Relaxed point defects in Sc3TeS (P21/m)

Each is one defect in a periodic cell, named by the atoms that it adds and removes. Nearby atoms may have rearranged, and its site needn't be the most stable one. Unless it was free, the lattice is the bulk crystal's, which may come from another functional.

One Sc vacancy (S12Sc35Te12), relaxed in r2SCAN:
59
Lattice="5.585 0 8.7968 1.3942 0 -17.5594 0 11.5374 0" pbc="T T T"
Sc 1.486 0.961 -16.19
Sc 1.369 4.807 -16.148
Sc 1.369 8.653 -16.148
Te 2.972 2.908 -14.574
Te 2.945 6.73 -14.564
Te 2.972 10.552 -14.574
Sc 2.203 0.961 -12.45
Sc 2.169 4.793 -12.429
Sc 2.169 8.668 -12.429
Sc 3.791 2.875 -10.162
Sc 3.791 6.73 -10.16
Sc 3.791 10.586 -10.162
S 2.224 4.806 -9.46
S 2.224 8.654 -9.46
S 2.215 0.961 -9.421
S 5.448 2.862 -8.115
S 5.419 6.73 -8.115
S 5.448 10.598 -8.115
Sc 0.648 0.961 -7.358
Sc 3.865 0.961 -7.407
Sc 3.863 4.787 -7.41
Sc 3.863 8.673 -7.41
Sc 0.676 4.829 -7.348
Sc 0.676 8.632 -7.348
Te 2.289 2.882 -5.795
Te 2.311 6.73 -5.794
Te 2.289 10.579 -5.795
Sc 5.453 2.873 -5.157
Sc 5.453 10.587 -5.157
Sc 5.407 6.73 -5.131
Sc 1.468 0.961 -3.686
Sc 1.526 4.809 -3.651
Sc 1.526 8.651 -3.651
Te 4.674 0.961 -2.978
Te 4.659 4.787 -2.973
Te 4.659 8.673 -2.973
Sc 6.269 2.88 -1.396
Sc 3.097 6.73 -1.371
Sc 6.276 6.73 -1.43
Sc 6.269 10.581 -1.396
Sc 3.103 2.858 -1.309
Sc 3.103 10.603 -1.309
S 1.467 0.961 -0.877
S 1.526 4.802 -0.703
S 1.526 8.658 -0.703
S 4.707 2.897 0.749
S 4.732 6.73 0.681
S 4.707 10.564 0.749
Sc 3.138 4.847 1.376
Sc 3.138 8.613 1.376
Sc 4.705 2.922 3.602
Sc 4.756 6.73 3.638
Sc 4.705 10.538 3.602
Te 3.928 0.961 5.73
Te 3.946 4.813 5.77
Te 3.946 8.648 5.77
Sc 5.561 2.912 7.308
Sc 5.585 6.73 7.336
Sc 5.561 10.548 7.308

One S vacancy (S11Sc36Te12, net moment 3.7 μB), relaxed in r2SCAN:
59
Lattice="5.585 0 8.7968 1.3942 0 -17.5594 0 11.5374 0" pbc="T T T"
Sc 1.391 0.961 -16.141
Sc 1.375 4.836 -16.125
Sc 1.375 8.624 -16.125
Te 3.014 2.905 -14.596
Te 3.014 10.555 -14.596
Te 2.996 6.73 -14.536
Sc 2.185 0.961 -12.552
Sc 2.234 4.76 -12.398
Sc 2.234 8.7 -12.398
Sc 3.807 6.73 -10.158
Sc 3.764 2.68 -10.119
Sc 3.764 10.781 -10.119
S 2.256 4.759 -9.519
S 2.256 8.702 -9.519
S 5.452 2.896 -8.06
S 5.409 6.73 -8.096
S 5.452 10.564 -8.06
Sc 0.741 0.961 -7.38
Sc 3.818 0.961 -7.417
Sc 0.706 4.792 -7.383
Sc 3.843 4.779 -7.43
Sc 0.706 8.668 -7.383
Sc 3.843 8.681 -7.43
Te 2.288 2.909 -5.752
Te 2.3 6.73 -5.807
Te 2.288 10.552 -5.752
Sc 5.432 2.915 -5.16
Sc 5.432 10.545 -5.16
Sc 5.432 6.73 -5.112
Sc 1.544 0.961 -3.622
Sc 1.533 4.826 -3.621
Sc 1.533 8.634 -3.621
Te 4.65 0.961 -3.037
Te 4.714 4.789 -2.953
Te 4.714 8.671 -2.953
Sc 6.349 2.735 -1.422
Sc 3.129 2.885 -1.368
Sc 3.128 6.73 -1.372
Sc 6.329 6.73 -1.42
Sc 3.129 10.576 -1.368
Sc 6.349 10.726 -1.422
S 1.557 0.961 -0.672
S 1.544 4.807 -0.671
S 1.544 8.653 -0.671
S 4.741 2.893 0.695
S 4.77 6.73 0.669
S 4.741 10.567 0.695
Sc 3.177 0.961 1.372
Sc 3.178 4.834 1.378
Sc 3.178 8.626 1.378
Sc 4.76 2.903 3.613
Sc 4.76 10.558 3.613
Sc 4.778 6.73 3.66
Te 4.057 0.961 5.739
Te 3.975 4.777 5.821
Te 3.975 8.683 5.821
Sc 5.599 2.872 7.378
Sc 5.593 6.73 7.358
Sc 5.599 10.588 7.378
